Relaxed crystal structures

KCuFe2Se4 (P2), relaxed in r2SCAN:
{"group": "P2", "cell": {"a": 5.493, "b": 5.621, "c": 7.48, "beta": 111.85}, "sites": [["Fe", "1a", 0, 0.25, 0], ["Fe", "1a", 0, 0.7477, 0], ["Cu", "1c", 0.5, 0.2528, 0], ["K", "1b", 0, 0.0078, 0.5], ["Se", "2e", 0.3415, -0.0021, 0.1976], ["Se", "2e", 0.8594, 0.4999, 0.1988]]}

CuMnFeSe3 (C222), relaxed in r2SCAN:
{"group": "C222", "cell": {"a": 16.886, "b": 5.657, "c": 5.688}, "sites": [["Cu", "2a", 0, 0, 0], ["Cu", "2b", 0, 0.5, 0], ["Fe", "4e", 0.1637, 0, 0], ["Mn", "4e", 0.3363, 0, 0], ["Se", "4k", 0.25, 0.25, 0.2502], ["Se", "8l", 0.0852, 0.2432, 0.7494]]}

Tl2Cu3FeSe4 (Cmme), relaxed in r2SCAN:
{"group": "Cmme", "cell": {"a": 5.506, "b": 14.172, "c": 11.147}, "sites": [["Fe", "4a", 0.25, 0, 0], ["Cu", "4b", 0.25, 0, 0.5], ["Cu", "8l", 0.25, 0, 0.2594], ["Se", "8m", 0, 0.102, 0.1237], ["Se", "8m", 0, 0.109, 0.6232], ["Tl", "4g", 0, 0.25, 0.3861], ["Tl", "4g", 0, 0.25, 0.8562]]}

CuFeSeS (C222), relaxed in r2SCAN:
{"group": "C222", "cell": {"a": 7.876, "b": 7.611, "c": 5.474}, "sites": [["Fe", "4i", 0, 0, 0.2471], ["Cu", "4k", 0.25, 0.25, 0.2292], ["S", "4e", 0.2279, 0, 0], ["Se", "4h", 0, 0.2531, 0.5]]}

KCuFe2Se4 (P2/c), relaxed in r2SCAN:
{"group": "P2/c", "cell": {"a": 7.495, "b": 5.64, "c": 10.966, "beta": 111.99}, "sites": [["Fe", "4g", -0.0002, 0.2513, -0.0035], ["Cu", "2e", 0, 0.2542, 0.25], ["K", "2d", 0.5, 0, 0], ["Se", "4g", 0.1987, 0.0054, 0.1707], ["Se", "4g", 0.2001, 0.505, 0.9315]]}

CuFeSeS (P2), relaxed in r2SCAN:
{"group": "P2", "cell": {"a": 5.435, "b": 5.433, "c": 5.478, "beta": 91.44}, "sites": [["Fe", "1a", 0, 0, 0], ["Fe", "1b", 0, 0.0119, 0.5], ["Cu", "1c", 0.5, 0.0158, 0], ["Cu", "1a", 0, 0.4948, 0], ["S", "2e", 0.2317, 0.2403, 0.7595], ["Se", "2e", 0.2564, 0.7527, 0.2627]]}

CuFeSeS (I212121), relaxed in r2SCAN:
{"group": "I2_12_12_1", "cell": {"a": 5.39, "b": 5.412, "c": 10.68}, "sites": [["Cu", "4c", 0, 0.25, 0.363], ["Fe", "4c", 0, 0.25, 0.8662], ["S", "4a", 0.2549, 0, 0.25], ["Se", "4b", 0.25, 0.4972, 0]]}

CuFeSeS (I-4m2), relaxed in r2SCAN:
{"group": "I-4m2", "cell": {"a": 7.695, "c": 10.959}, "sites": [["Fe", "2a", 0, 0, 0], ["Fe", "2b", 0, 0, 0.5], ["Fe", "4e", 0, 0, 0.2446], ["Cu", "8g", 0.2446, 0.2446, 0], ["S", "8i", 0.2355, 0, 0.1224], ["Se", "8i", 0.2516, 0, 0.6289]]}

CuFeSeS (Pna21), relaxed in r2SCAN:
{"group": "Pna2_1", "cell": {"a": 6.561, "b": 7.567, "c": 6.301}, "sites": [["Fe", "4a", 0.0729, 0.1171, 0], ["Cu", "4a", 0.0964, 0.6367, 0.9808], ["S", "4a", 0.0776, 0.124, 0.3579], ["Se", "4a", 0.0894, 0.624, 0.3636]]}
